Relaxed structures: In0.5Ga0.5As0.9375P0.0625/In0.625Al0.375As0.75P0.25 on InP(001)

Each layer is strained to the substrate's lattice, and an alloy is one quasirandom cell.

A superlattice of the two layers (Al7As42Ga10In31P6), relaxed in r2SCAN:
96
Lattice="8.3226 0 0 0 8.3226 0 0 0 35.0327" pbc="T T T"
In 0.002 4.203 0.747
Ga 4.173 4.21 0.723
In 0.018 8.277 0.774
In 4.157 8.292 0.787
As 6.133 4.168 2.164
As 2.2 4.271 2.194
As 6.251 0.008 2.302
As 2.085 8.216 2.354
In 2.129 2.127 3.724
Ga 2.127 6.196 3.723
In 6.195 2.13 3.774
In 6.209 6.206 3.767
As 0.121 6.132 5.124
As 0.014 2.195 5.236
As 4.05 6.238 5.243
As 4.147 2.078 5.378
Ga 0.046 4.199 6.607
Ga 4.125 4.204 6.638
In 0.041 8.292 6.61
Ga 4.117 8.273 6.653
As 6.255 4.273 7.9
As 2.076 4.172 8.014
As 6.147 8.209 8.016
As 2.175 8.317 8.13
Ga 2.115 2.123 9.393
In 6.206 2.12 9.389
Ga 2.064 6.204 9.415
Ga 6.258 6.198 9.404
P 0.003 6.226 10.641
As 0.11 2.084 10.756
As 4.155 6.126 10.759
As 4.047 2.202 10.878
In 0.044 4.236 12.219
In 0.049 8.236 12.187
In 4.118 8.286 12.233
Ga 4.109 4.209 12.282
As 6.155 4.169 13.615
As 6.259 8.32 13.675
As 2.158 4.272 13.785
As 2.071 8.211 13.826
In 6.235 2.096 15.186
In 6.225 6.23 15.196
In 2.087 2.08 15.253
Ga 2.099 6.242 15.254
As 0.081 6.239 16.64
As 4.082 6.263 16.681
As 4.192 2.047 16.781
As 8.292 2.066 16.762
In 4.167 4.188 18.233
In 8.318 4.193 18.232
In 4.209 8.279 18.332
In 8.278 8.271 18.285
As 2.079 4.159 19.756
As 6.245 4.274 19.789
As 2.067 8.32 19.809
P 6.257 8.21 19.857
In 6.252 2.071 21.218
Al 6.248 6.255 21.217
In 2.068 2.102 21.322
In 2.07 6.217 21.324
As 4.298 6.152 22.691
As 8.181 6.153 22.72
As 4.192 2.168 22.808
As 8.289 2.166 22.843
Al 4.211 4.196 24.164
Al 8.268 4.198 24.196
In 4.239 8.287 24.196
In 8.236 8.284 24.239
As 2.092 4.279 25.468
As 6.224 4.163 25.601
As 2.093 8.219 25.645
P 6.219 8.321 25.769
In 2.117 2.122 26.994
Al 6.194 2.064 26.961
Al 2.132 6.212 26.992
Al 6.194 6.257 26.954
P 4.181 6.232 28.234
As 8.307 6.242 28.236
P 4.288 2.081 28.342
As 8.192 2.071 28.358
In 4.229 4.19 29.749
In 8.259 4.197 29.834
In 4.239 8.284 29.762
In 8.239 8.275 29.88
As 2.106 4.162 31.236
As 2.118 0.002 31.265
As 6.215 4.268 31.425
P 6.193 8.213 31.41
In 6.208 2.041 32.814
In 2.114 2.098 32.794
In 2.114 6.23 32.794
Al 6.21 6.286 32.798
As 8.225 6.256 34.178
As 0.016 2.068 34.304
As 4.26 6.175 34.286
As 4.146 2.167 34.408
